Relaxed point defects in Sr2AsBr (R-3m)

Each is one defect in a periodic cell, named by the atoms that it adds and removes. Nearby atoms may have rearranged, and its site needn't be the most stable one. Unless it was free, the lattice is the bulk crystal's, which may come from another functional.

One Br vacancy (As16Br15Sr32, net moment 1 μB), relaxed in r2SCANh:
63
Lattice="9.1063 -5.2575 -7.4025 0 10.515 -7.4025 9.1063 5.2575 7.4025" pbc="T T T"
Br 6.841 3.95 -11.088
Br 11.371 3.95 -11.088
Br 9.106 7.873 -11.088
Sr 9.106 -2.632 -8.966
Sr 6.842 1.314 -8.954
Sr 11.37 1.314 -8.954
Sr 4.559 5.269 -8.954
Sr 13.653 5.269 -8.954
Sr 2.274 9.202 -8.966
Sr 6.823 9.19 -8.954
Sr 11.389 9.19 -8.954
Sr 15.939 9.202 -8.966
Sr 9.106 5.258 -8.92
As 6.832 -1.319 -7.403
As 4.553 2.629 -7.403
As 9.106 2.63 -7.361
As 2.274 6.576 -7.403
As 6.831 6.571 -7.361
As 11.382 6.571 -7.361
Sr 9.106 -0.013 -5.827
Sr 6.807 3.93 -5.811
Sr 11.405 3.93 -5.811
Sr 4.542 7.893 -5.827
Sr 9.106 7.912 -5.811
Sr 13.671 7.893 -5.827
Br 4.553 -2.629 -3.701
Br 6.802 1.266 -3.701
Br 11.411 1.266 -3.701
Br 0 5.258 -3.701
Br 4.497 5.258 -3.701
Br 13.715 5.258 -3.701
Br 6.802 9.249 -3.701
Br 11.411 9.249 -3.701
Sr 4.542 2.622 -1.576
Sr 9.106 2.603 -1.592
Sr 13.671 2.622 -1.576
Sr 6.807 6.585 -1.592
Sr 11.405 6.585 -1.592
Sr 9.106 10.528 -1.576
As 0 0 0
As 4.548 0 0
As 9.106 0 0
As 13.664 0 0
As 2.274 3.939 0
As 6.831 3.944 -0.042
As 11.382 3.944 -0.042
As 4.553 7.886 0
As 9.106 7.885 -0.042
As 6.832 11.834 0
Sr 9.106 5.258 1.517
Sr 2.274 1.313 1.563
Sr 6.823 1.325 1.551
Sr 11.389 1.325 1.551
Sr 15.939 1.313 1.563
Sr 4.559 5.246 1.551
Sr 13.653 5.246 1.551
Sr 6.842 9.201 1.551
Sr 11.37 9.201 1.551
Sr 9.106 13.147 1.563
Br 4.553 2.629 3.701
Br 9.106 2.642 3.685
Br 6.841 6.565 3.685
Br 11.371 6.565 3.685
